Relaxed structures: SbS

In SbS, one Sb atom in 24 (site 2 of 3) was replaced by Si, As or Sn. All runs used one cell of 48 atoms, in which the atoms and the lattice relaxed.

Si substituting for Sb (site 2 of 3) in SbS (P-3m1), 1 in 24, spin-polarized, relaxed in rVV10:
{"group": "P3m1", "cell": {"a": 8.097, "c": 22.427}, "sites": [["S", "1a", 0, 0, 0.0569], ["S", "1a", 0, 0, 0.7969], ["S", "1b", "1/3", "2/3", 0.3426], ["S", "1b", "1/3", "2/3", 0.6532], ["S", "1c", "2/3", "1/3", 0.201], ["S", "1c", "2/3", "1/3", 0.9401], ["S", "3d", 0.17, 0.34, 0.9421], ["S", "3d", 0.1772, 0.3543, 0.2038], ["S", "3d", 0.2904, 0.1452, 0.3417], ["S", "3d", 0.3255, 0.1628, 0.6551], ["S", "3d", 0.5057, 0.0114, 0.7982], ["S", "3d", 0.5075, 0.0149, 0.0585], ["Sb", "1a", 0, 0, 0.5378], ["Sb", "1b", "1/3", "2/3", 0.1302], ["Sb", "1b", "1/3", "2/3", 0.8838], ["Sb", "1c", "2/3", "1/3", 0.46], ["Sb", "1c", "2/3", "1/3", 0.7244], ["Sb", "3d", 0.0096, 0.5048, 0.2775], ["Sb", "3d", 0.1646, 0.3292, 0.7169], ["Sb", "3d", 0.1674, 0.3348, 0.4625], ["Sb", "3d", 0.3362, 0.1681, 0.8784], ["Sb", "3d", 0.3412, 0.1706, 0.1173], ["Sb", "3d", 0.5015, 0.0031, 0.5382], ["Si", "1a", 0, 0, 0.3021]]}

As substituting for Sb (site 2 of 3) in SbS (P-3m1), 1 in 24, relaxed in rVV10:
{"group": "P3m1", "cell": {"a": 8.115, "c": 22.262}, "sites": [["As", "1a", 0, 0, 0.2941], ["S", "1a", 0, 0, 0.0572], ["S", "1a", 0, 0, 0.7967], ["S", "1b", "1/3", "2/3", 0.3448], ["S", "1b", "1/3", "2/3", 0.6526], ["S", "1c", "2/3", "1/3", 0.2021], ["S", "1c", "2/3", "1/3", 0.9404], ["S", "3d", 0.1699, 0.3398, 0.9422], ["S", "3d", 0.1768, 0.3537, 0.2041], ["S", "3d", 0.3006, 0.1503, 0.3448], ["S", "3d", 0.3264, 0.1632, 0.6539], ["S", "3d", 0.5055, 0.0109, 0.7977], ["S", "3d", 0.5066, 0.0132, 0.0587], ["Sb", "1a", 0, 0, 0.5377], ["Sb", "1b", "1/3", "2/3", 0.1289], ["Sb", "1b", "1/3", "2/3", 0.8833], ["Sb", "1c", "2/3", "1/3", 0.46], ["Sb", "1c", "2/3", "1/3", 0.723], ["Sb", "3d", 0.0077, 0.5039, 0.2793], ["Sb", "3d", 0.1647, 0.3294, 0.7164], ["Sb", "3d", 0.1668, 0.3335, 0.462], ["Sb", "3d", 0.3362, 0.1681, 0.8785], ["Sb", "3d", 0.3402, 0.1701, 0.1181], ["Sb", "3d", 0.5009, 0.0018, 0.5374]]}

Sn substituting for Sb (site 2 of 3) in SbS (P-3m1), 1 in 24, relaxed in rVV10:
{"group": "P3m1", "cell": {"a": 8.102, "c": 22.332}, "sites": [["S", "1a", 0, 0, 0.0553], ["S", "1a", 0, 0, 0.7965], ["S", "1b", "1/3", "2/3", 0.3481], ["S", "1b", "1/3", "2/3", 0.6524], ["S", "1c", "2/3", "1/3", 0.2034], ["S", "1c", "2/3", "1/3", 0.9407], ["S", "3d", 0.1708, 0.3416, 0.9426], ["S", "3d", 0.1743, 0.3486, 0.2012], ["S", "3d", 0.3235, 0.1618, 0.654], ["S", "3d", 0.3411, 0.1705, 0.3476], ["S", "3d", 0.5065, 0.0131, 0.0578], ["S", "3d", 0.5069, 0.0137, 0.7977], ["Sb", "1a", 0, 0, 0.5373], ["Sb", "1b", "1/3", "2/3", 0.1293], ["Sb", "1b", "1/3", "2/3", 0.8842], ["Sb", "1c", "2/3", "1/3", 0.4606], ["Sb", "1c", "2/3", "1/3", 0.7247], ["Sb", "3d", 0.1642, 0.3283, 0.7162], ["Sb", "3d", 0.1668, 0.3337, 0.4608], ["Sb", "3d", 0.3367, 0.1684, 0.8788], ["Sb", "3d", 0.339, 0.1695, 0.1179], ["Sb", "3d", 0.5002, 0.0003, 0.5376], ["Sb", "3d", 0.501, 0.002, 0.2828], ["Sn", "1a", 0, 0, 0.2826]]}
